Relaxed structures: amorphous Si72Y28 oxynitride with 52% N

A learned potential made each cell by melting and quenching, and DFT then relaxed it at 0 K.

A cell of the glass, with its volume free (N31O28Si29Y11), relaxed in r2SCAN+rVV10:
99
Lattice="10.7171 0 0 0 10.7171 0 0 0 10.7171" pbc="T T T"
O 9.564 6.104 0.009
O 2.195 8.821 0.2
Si 7.224 4.395 0.449
Si 5.387 1.918 0.559
Y 1.674 2.443 0.716
Si 0.241 5.569 0.705
N 6.789 6.066 0.854
N 5.672 3.685 0.99
Si 5.157 5.466 1.177
Si 1.469 9.972 1.258
N 0.132 4.045 1.371
O 2.66 4.596 1.438
O 0.737 6.819 1.597
O 8.166 3.867 1.665
O 2.551 0.414 1.773
N 5.452 0.759 1.794
Y 7.623 9.885 1.78
N 8.96 7.975 1.877
O 4.189 9.148 1.852
Si 7.607 7.008 2.102
Si 9.617 3.516 2.337
Si 10.549 7.889 2.432
N 0.57 9.42 2.507
Si 4.133 10.659 2.495
O 6.543 8.158 2.552
O 9.284 1.883 2.664
N 4.683 5.684 2.806
Si 3.274 4.773 2.982
O 3.658 3.109 3.155
O 7.726 5.886 3.307
Y 6.124 3.885 3.645
O 8.501 10.404 3.751
N 9.78 4.173 3.926
O 0.084 7.235 3.911
Si 8.439 1.283 3.992
Y 4.876 8.137 4.036
N 4.038 10.378 4.128
O 6.944 1.849 4.221
N 1.123 2.251 4.177
Si 2.618 2.944 4.481
N 2.442 4.738 4.501
Si 8.652 5.314 4.539
Y 0.249 10.55 4.471
Si 10.537 3.002 4.975
O 3.475 7.141 5.198
N 9.466 1.556 5.319
O 7.579 4.356 5.269
Si 3.39 0.315 5.499
O 3.539 1.978 5.471
Si 10.543 7.203 5.484
O 5.229 3.737 5.615
N 9.049 6.45 5.719
Si 2.647 5.938 5.806
N 1.824 0.037 5.94
N 6.119 8.558 5.956
N 10.436 8.796 6.165
Y 6.032 1.653 6.271
N 1.182 6.718 6.508
N 10.439 3.421 6.65
Y 8.158 8.596 6.707
O 4.485 10.701 6.752
Si 9.498 1.996 7.029
Si 4.799 4.385 7.053
N 3.219 4.981 7.105
Si 5.516 9.44 7.244
Y 8.242 4.847 7.337
Si 0.837 8.275 7.379
Si 1.48 0.389 7.53
O 5.947 5.48 7.464
N 7.894 2.409 7.594
N 6.883 10.383 7.841
N 10.498 0.813 7.92
O 2.46 1.594 8.123
N 5.108 2.95 8.143
Y 1.191 4.447 8.077
N 1.817 9.514 8.195
O 10.04 5.51 8.343
O 4.866 8.633 8.544
O 8.147 7.228 8.625
Si 6.815 2.823 8.902
Si 3.647 2.377 9.017
N 0.061 7.987 8.984
Y 5.975 6.742 9.203
Si 9.612 6.766 9.244
Si 7.21 0.058 9.467
N 7.363 4.311 9.511
Si 10.237 0.844 9.655
N 2.728 3.649 9.679
Si 1.101 9.131 9.689
O 8.795 0.108 9.949
N 6.667 1.602 10.086
O 10.604 2.317 10.139
O 1.387 5.674 10.189
N 3.988 1.411 10.354
O 6.591 9.618 10.473
Y 4.341 9.759 10.469
N 0.612 10.553 10.542
Si 2.897 5.078 10.552
N 4.262 6.034 10.561

A cell of the glass, with its volume free (N32O30Si30Y12), relaxed in r2SCAN+rVV10:
104
Lattice="10.8439 0 0 0 10.8439 0 0 0 10.8439" pbc="T T T"
Y 6.223 3.807 0.033
O 5.471 8.255 0.012
N 9.47 4.901 0.052
N 2.981 7.509 0.241
N 2.649 2.097 0.553
N 9.031 7.601 0.711
Si 4.116 1.23 0.793
N 0.586 3.433 0.897
N 2.984 5.04 0.922
O 7.357 10.051 0.858
N 3.812 10.281 0.982
O 7.736 2.848 1.116
O 0.696 6.191 1.241
Si 10.604 4.823 1.302
O 9.627 0.624 1.445
Si 2.168 3.513 1.522
Y 1.057 0.13 1.64
Si 2.288 6.61 1.595
O 0.556 8.954 1.7
Y 7 7.932 1.789
Si 10.044 8.135 1.913
Si 8.481 10.459 1.972
O 5.693 4.303 2.3
N 4.608 1.301 2.462
Si 4.279 10.476 2.633
O 10.028 4.564 2.804
O 7.827 5.798 2.791
N 8.916 9.086 2.836
N 2.601 7.221 3.064
O 7.616 0.333 3.191
Y 7.43 2.525 3.176
O 10.233 7.078 3.233
N 2.296 3.351 3.274
N 5.529 9.519 3.286
Si 6.326 5.355 3.414
O 2.891 10.101 3.5
Si 9.297 5.771 3.567
N 5.698 6.847 3.634
O 0.515 0.758 3.739
Y 4.422 2.953 3.955
Si 2.588 8.454 4.081
O 9.146 2.448 4.314
Si 6.584 10.468 4.304
Si 5.37 8.206 4.495
O 6.526 4.2 4.597
Si 10.231 1.364 4.768
Si 1.684 3.377 4.919
N 6.101 1.097 4.974
Y 9.95 8.591 4.979
O 1.343 8.881 5.055
O 1.065 4.861 5.248
N 9.156 5.764 5.204
O 3.876 8.431 5.172
N 6.648 9.004 5.429
Y 1.949 0.282 5.519
N 9.664 10.809 5.59
N 0.506 2.239 5.836
N 3.06 2.679 5.763
Si 10.623 5.489 6.07
Y 7.824 4.391 6.521
Si 6.036 0.886 6.635
N 0.168 6.955 6.824
O 3.672 6.295 6.907
O 8.84 8.451 7.048
Si 9.005 0.335 7.098
N 4.415 0.707 7.109
Si 7.214 8.927 7.099
O 6.23 5.546 7.211
N 8.996 2.058 7.343
N 10.142 4.401 7.255
O 6.463 2.306 7.384
Si 3.659 2.403 7.355
Si 10.591 2.783 7.373
N 7.297 10.672 7.351
Y 2.193 7.774 7.48
N 1.847 10.24 7.596
Si 4.708 5.405 7.717
O 4.305 3.805 7.886
Si 10.045 7.711 8.021
Si 3.303 0.012 8.29
O 9.938 10.689 8.315
Si 7.715 2.295 8.46
N 6.557 8.287 8.488
N 2.909 1.669 8.698
Si 0.562 10.136 8.846
O 9.203 6.593 8.917
N 0.437 2.745 8.968
N 0.331 8.477 8.959
O 7.639 3.763 9.093
O 2.176 5.854 9.103
Y 0.238 5.008 9.221
N 4.007 9.672 9.24
N 4.785 5.96 9.426
Si 5.986 7.193 9.602
O 7.828 1.239 9.658
Si 1.658 1.82 9.824
Y 6.368 10.422 9.793
N 0.971 0.298 10.185
Si 3.268 5.982 10.291
O 7.075 6.286 10.528
Si 8.76 6.369 10.51
O 5.301 1.641 10.611
Si 3.845 8.935 10.74
Y 9.517 2.324 10.838

A cell of the glass, with its volume free (N32O30Si30Y12), relaxed in r2SCAN+rVV10:
104
Lattice="11.1184 0 0 0 11.1184 0 0 0 11.1184" pbc="T T T"
O 0.342 6.83 0.006
N 3.5 0.274 0.16
O 1.992 2.621 0.187
Si 2.018 0.89 0.301
Si 3.359 3.717 0.256
Y 5.666 1.018 0.363
O 7.583 3.003 0.372
N 4.921 3.157 0.423
Si 6.316 4.186 0.352
O 9.293 5.617 0.513
Y 4.442 6.708 0.502
Si 0.27 3.316 0.574
N 7.936 8.923 0.646
N 10.136 2.053 0.722
O 5.143 9.558 0.706
Si 10.974 0.507 1.029
Si 8.347 10.527 1.089
Y 9.648 7.624 1.332
Si 6.472 9.031 1.517
O 9.915 10.533 1.612
N 1.333 0.504 1.835
O 3.08 4.381 1.762
N 6.508 4.667 1.98
N 6.157 7.498 2.019
N 0.305 4.063 2.066
N 7.077 10.638 2.203
Y 3.386 10.465 2.292
O 3.353 8.079 2.369
Y 8.658 3.821 2.544
N 4.808 1.037 2.654
Si 1.741 4.5 2.773
Si 6.291 6.101 2.884
Y 4.906 3.284 3.141
Si 6.317 0.618 3.328
O 1.929 6.073 3.28
N 4.74 5.9 3.644
Si 3.392 6.964 3.551
N 7.125 2.07 3.729
O 7.812 5.947 3.667
O 10.025 7.335 3.741
O 2.4 3.504 3.95
Si 8.719 6.922 4.649
N 6.101 10.598 4.562
N 8.798 3.753 4.809
O 7.616 8.072 4.816
N 3.045 7.402 5.143
Si 7.304 2.971 5.203
O 5.93 3.91 5.155
N 0.405 4.753 5.232
Y 0.716 6.956 5.191
O 3.497 10.135 5.333
Si 7.123 9.499 5.351
Si 1.723 3.671 5.473
O 8.545 10.26 5.618
Si 9.938 4.538 5.752
Si 4.988 10.608 5.842
Y 4.619 5.514 5.96
Si 2.881 8.786 6.07
N 9.396 6.264 6.154
N 1.309 2.293 6.334
O 2.878 4.402 6.34
O 1.274 9.018 6.264
N 5.893 9.223 6.507
N 4.991 0.931 6.715
Si 10.875 2.173 6.762
N 7.377 2.409 6.931
N 10.279 0.719 7.092
Si 9.065 10.734 7.071
N 10.016 3.568 7.205
N 3.619 8.553 7.63
Si 6.455 1.126 7.711
N 5.573 6.504 7.729
Si 5.35 8.183 7.745
Si 8.464 3.31 7.937
Si 9.04 6.268 7.918
O 9.683 9.512 7.939
O 7.649 11.08 7.888
O 2.104 6.297 7.983
Y 0.84 10.49 7.975
Si 4.043 1.32 8.202
N 7.991 4.91 8.236
O 2.889 0.157 8.379
O 3.428 2.748 8.528
Y 1.927 4.245 8.557
O 7.887 7.263 8.605
Si 2.57 7.635 8.693
Si 6.713 5.933 8.861
N 10.369 6.452 8.973
N 5.5 1.022 9.147
N 1.296 8.651 9.149
O 5.882 8.865 9.147
O 8.778 2.443 9.268
Y 8.054 9.369 9.509
Si 0.003 7.843 9.784
Y 4.027 9.877 9.78
O 3.508 7.67 10.047
N 0.132 4.107 10.231
O 3.092 4.937 10.389
N 6.187 5.491 10.399
Si 10.495 5.554 10.491
O 10.041 8.784 10.508
O 0.631 0.404 10.563
Si 8.708 1.961 10.794
N 8.1 0.405 10.877

A cell of the glass, with its volume free (N31O28Si29Y11), relaxed in r2SCAN+rVV10:
99
Lattice="10.6688 0 0 0 10.6688 0 0 0 10.6688" pbc="T T T"
Si 8.689 7.18 0.122
N 5.198 4.607 0.282
O 8.149 5.539 0.297
N 3.09 0.303 0.449
N 0.895 9.061 0.443
Si 7.151 9.848 0.462
N 1.452 2.682 0.597
Si 5.327 3.01 0.837
Si 2.567 9.305 0.817
N 7.02 2.911 1.285
Si 0.484 4.135 1.349
N 5.741 7.267 1.351
Si 2.603 1.657 1.452
Si 7.976 4.392 1.507
N 9.128 7.676 1.649
Si 5.443 5.666 1.744
Si 10.543 8.604 1.727
N 4.089 2.492 1.913
N 9.509 3.691 1.946
O 10.051 10.214 1.99
N 7.233 9.954 2.198
O 3.177 8.993 2.364
N 1.315 4.83 2.586
O 1.797 1.021 2.674
N 6.995 5.22 2.709
N 4.237 5.255 2.832
Si 8.73 10.397 2.898
O 0.693 7.997 2.976
Y 7.284 7.732 3.099
Y 2.5 6.638 3.246
O 8.786 1.302 3.346
Y 5.978 1.056 3.385
Si 4.101 3.633 3.356
Si 9.364 2.855 3.456
Si 3.7 9.256 3.877
N 5.557 3.097 4.038
Si 1.352 4.112 4.083
O 5.069 8.246 4.096
O 4.115 0.118 4.215
O 0.186 2.864 4.151
Si 6.732 4.255 4.206
O 8.915 9.4 4.192
N 2.838 3.327 4.438
N 8.269 3.532 4.568
Y 1.89 1.211 4.839
N 2.531 8.55 4.845
Y 0.208 8.341 5.066
N 1.263 5.421 5.17
O 6.689 0.509 5.286
O 6.269 5.178 5.502
O 6.919 7.615 5.615
N 9.508 6.648 5.664
Si 5.274 7.572 5.657
O 0.361 10.319 5.985
N 3.945 6.589 6.113
Si 8.591 3.131 6.231
Y 8.525 10.538 6.194
Si 10.647 5.568 6.275
Si 3.068 8.082 6.415
O 2.739 0.219 6.608
O 1.535 2.686 6.588
O 4.656 8.836 6.605
Y 5.009 0.322 6.744
Y 2.869 4.622 6.729
Si 8.232 7.106 6.671
N 9.446 1.756 6.756
N 9.847 4.149 6.815
O 7.16 3.312 7.002
Si 6.556 4.838 7.118
Si 0.093 2.709 7.277
Si 1.445 10.138 7.287
N 8.747 8.559 7.389
N 1.829 8.462 7.486
O 0.83 5.785 7.694
N 7.62 5.954 7.745
O 5.169 4.597 7.973
O 6.884 10.274 7.975
O 0.725 0.115 8.577
O 4.217 0.657 8.645
Si 7.726 9.056 8.574
O 0.464 2.974 8.877
Y 9.389 4.854 9.044
N 2.946 4.566 9.175
Si 4.541 5.162 9.442
O 5.017 6.744 9.427
Y 1.347 7.172 9.454
O 8.272 3.034 9.613
O 9.791 7.002 9.634
Si 1.582 3.818 9.866
Si 4.529 0.311 10.134
N 7.723 8.482 10.153
Y 0.041 0.565 10.496
O 5.594 1.708 10.453
Si 7.524 1.992 10.533
N 8.172 0.464 10.559
N 0.546 4.989 10.561
N 3.226 8.044 10.617
N 5.494 9.641 10.591
Si 4.906 7.911 10.66

A cell of the glass, with its volume free (N32O30Si30Y12), relaxed in r2SCAN+rVV10:
104
Lattice="10.8453 0 0 0 10.8453 0 0 0 10.8453" pbc="T T T"
Si 4.412 1.411 0.105
Si 3.731 9.807 0.225
N 3.112 5.449 0.34
O 6.866 6.045 0.294
N 0.162 10.801 0.429
N 1.012 2.799 0.499
Y 7.758 2.051 0.607
N 3.005 0.599 0.715
O 7.587 10.073 0.658
N 2.057 7.696 0.838
Si 1.404 1.142 0.875
O 5.561 2.043 1.168
O 8.76 3.701 1.512
Si 1.994 6.103 1.492
Y 6.231 8.276 1.516
N 9.745 8.063 1.651
O 4.039 9.229 1.837
N 0.412 5.716 1.92
Y 9.433 10.168 2.127
O 1.091 1.237 2.516
Y 10.75 3.61 2.499
Y 7.095 4.936 2.455
O 8.191 1.126 2.63
Si 10.201 6.83 2.681
O 2.896 5.806 2.949
O 2.707 3.083 3.075
O 5.065 4.123 3.128
N 6.458 6.932 3.18
N 5.959 10.08 3.299
Y 5.504 1.863 3.362
Si 4.259 9.83 3.394
Si 2.361 1.516 3.519
Si 3.554 4.409 3.504
N 3.678 0.547 3.647
N 8.938 5.978 3.762
O 7.369 3.105 3.998
Si 8.256 1.771 4.159
N 8.315 8.825 4.224
N 10.622 10.251 4.155
Si 7.658 7.153 4.317
N 10.839 7.383 4.423
O 9.852 2.018 4.479
O 0.42 4.672 4.462
Si 7.027 9.959 4.587
N 3.684 8.794 4.681
Y 2.277 6.905 4.835
Si 9.968 8.857 4.783
O 1.508 1.596 4.883
Si 0.073 0.82 4.98
Si 10.206 5.721 5.03
O 3.22 4.679 5.126
N 7.504 0.645 5.237
O 4.268 2.42 5.502
O 6.054 9.427 5.887
N 7.41 7.033 6.016
Si 4.679 8.457 5.988
O 4.754 6.8 6.072
Si 3.36 3.504 6.267
Y 4.805 0.551 6.476
O 9.794 8.967 6.453
N 9.68 5.442 6.644
N 0.125 0.599 6.68
Si 6.147 6.211 6.748
O 1.57 6.333 6.722
N 6.598 4.553 6.763
O 2.01 2.968 7.029
Si 8.291 4.545 7.157
O 8.701 3.006 7.311
Si 10.807 9.88 7.404
N 2.875 0.436 7.475
Si 1.511 1.435 7.474
Y 8.206 1.055 7.569
O 6.009 1.969 7.593
O 4.185 4.053 7.608
N 1.407 8.962 7.563
N 4.287 8.914 7.657
Si 5.759 3.532 7.891
Y 8.419 7.831 7.929
Si 1.322 7.278 7.981
Si 2.829 9.743 8.155
Si 10.159 5.496 8.451
N 6.035 6.65 8.461
N 8.419 5.431 8.748
N 10.645 7.105 8.751
N 9.846 10.12 8.794
Si 5.384 8.218 8.918
N 0.837 1.553 9.019
O 2.558 6.851 9.001
N 6.834 9.124 8.995
N 0.283 4.351 9.155
O 6.24 4.045 9.391
Y 2.668 4.099 9.542
O 7.344 0.93 9.571
Si 6.9 5.568 9.602
Si 10.502 0.5 9.752
O 2.589 9.615 9.787
O 4.024 2.509 9.865
Si 0.12 2.897 9.903
O 9.556 1.938 10.039
Si 6.735 10.38 10.112
N 4.555 8.1 10.447
Si 3.177 7.052 10.545
N 5.094 10.725 10.479
Y 0.232 8.418 10.732
